Relaxed surfaces of HfPbF8 (P4/mmm)

Miller indices refer to the conventional cell with roughly a = 4.2 Å, c = 7.8 Å. A slab's termination, or an adsorbate's site, needn't be the most stable one. Unless it was free, the lattice is the bulk crystal's, which may come from another functional.

A (001) slab (16 F, 2 Hf and 2 Pb atoms), relaxed in r2SCAN+rVV10 with the first 8 atoms held:
20
Lattice="4.1799 0 0 0 4.1799 0 0 0 30.458" pbc="T T F"
F 2.09 0 13.278
F 0 2.09 13.278
Pb 2.09 2.09 13.278
F 0 0 15.196
F 2.09 2.09 15.262
Hf 0 0 17.126
F 2.09 0 17.126
F 0 2.09 17.126
F 0 0 7.546
Hf 0 0 9.444
F 2.09 0 9.411
F 0 2.09 9.411
F 2.09 2.09 11.291
F 0 0 11.384
F 2.09 2.09 18.973
F 0 0 19.058
F 2.09 0 21.008
F 0 2.09 21.008
Pb 2.09 2.09 20.956
F 2.09 2.09 22.915

A (112) slab (40 F, 5 Hf and 5 Pb atoms), relaxed in r2SCAN+rVV10 with the first 18 atoms held:
50
Lattice="5.9113 0 0 0 9.7046 0 0 0 26.793" pbc="T T F"
F 1.478 0.351 12.224
F 4.433 0.351 12.224
F 2.956 2.773 12.221
F 1.478 5.204 12.224
F 4.433 5.204 12.224
F 0 7.634 12.228
F 2.956 7.582 12.188
F 0 2.825 12.261
Hf 2.956 4.304 13.397
Pb 2.956 9.156 13.397
F 0 5.782 14.532
F 0 0.973 14.565
F 2.956 1.025 14.605
F 1.478 3.403 14.569
F 4.433 3.403 14.569
F 2.956 5.834 14.572
F 1.478 8.256 14.569
F 4.433 8.256 14.569
F 4.277 2.234 7.048
F 1.527 6.551 7.212
F 4.38 6.66 7.162
F 1.267 2.998 7.298
Pb 2.92 2.806 8.359
Hf 2.959 6.985 8.355
F 2.909 8.894 8.469
F 3.063 4.812 8.921
F 4.34 2.262 9.829
F 5.822 9.499 9.769
F 1.689 1.978 9.859
F 4.424 6.837 9.932
F 0.096 4.467 9.983
F 1.519 6.844 9.959
Pb 5.9 1.305 11.017
Hf 0.006 6.094 11.056
Hf 0.006 2.513 15.738
Pb 5.9 7.302 15.776
F 1.519 1.763 16.834
F 0.096 4.14 16.81
F 4.424 1.77 16.861
F 1.689 6.629 16.934
F 4.34 6.345 16.964
F 5.822 8.813 17.024
F 3.063 3.795 17.872
F 2.909 9.418 18.324
Hf 2.959 1.623 18.438
Pb 2.92 5.801 18.434
F 1.267 5.609 19.496
F 4.38 1.947 19.631
F 1.527 2.056 19.581
F 4.277 6.374 19.745

A (001) slab (24 F, 3 Hf and 3 Pb atoms), relaxed in r2SCAN+rVV10 with the first 12 atoms held:
30
Lattice="4.1799 0 0 0 4.1799 0 0 0 38.1545" pbc="T T F"
F 0 0 15.196
F 2.09 2.09 15.262
Hf 0 0 17.126
F 2.09 0 17.126
F 0 2.09 17.126
F 2.09 2.09 18.99
F 0 0 19.055
F 2.09 0 20.974
F 0 2.09 20.974
Pb 2.09 2.09 20.974
F 0 0 22.893
F 2.09 2.09 22.958
F 0 0 7.546
Hf 0 0 9.444
F 2.09 0 9.411
F 0 2.09 9.411
F 2.09 2.09 11.291
F 0 0 11.384
F 2.09 0 13.278
F 0 2.09 13.278
Pb 2.09 2.09 13.278
Hf 0 0 24.822
F 2.09 0 24.822
F 0 2.09 24.822
F 2.09 2.09 26.669
F 0 0 26.754
F 2.09 0 28.705
F 0 2.09 28.705
Pb 2.09 2.09 28.652
F 2.09 2.09 30.611
